Relaxed surfaces of TlAcS2 (R-3m)

Miller indices refer to the conventional cell with roughly a = 4.4 Å, c = 21.9 Å. A slab's termination, or an adsorbate's site, needn't be the most stable one. Unless it was free, the lattice is the bulk crystal's, which may come from another functional.

A (0001) slab (4 Ac, 8 S and 4 Tl atoms), relaxed in r2SCAN+rVV10:
16
Lattice="4.4105 0 0 0 7.6392 0 0 0 30.4327" pbc="T T F"
Tl 0 0.275 8.255
S 2.205 6.586 9.918
S 0 2.413 10.153
Ac 0 5.108 11.379
Ac 2.205 1.291 11.78
S 2.205 3.991 13.039
S 0 7.482 13.219
Tl 2.205 6.246 15.132
Tl 0 2.667 15.301
S 2.205 1.43 17.213
S 0 4.921 17.394
Ac 0 7.622 18.652
Ac 2.205 3.804 19.054
S 2.205 6.5 20.28
S 0 2.326 20.515
Tl 2.205 0.998 22.178

A (0001) slab (2 Ac, 4 S and 2 Tl atoms), relaxed in r2SCAN+rVV10 with the first 3 atoms held:
8
Lattice="4.4105 0 0 -2.2052 3.8196 0 0 0 28.347" pbc="T T F"
Ac 2.205 1.273 11.558
S 0 0 13.131
Tl 0 2.546 15.216
Tl 0 0 8.098
S 0 2.546 9.765
S 2.205 1.273 16.883
Ac 0 0 18.727
S 0 2.546 20.014
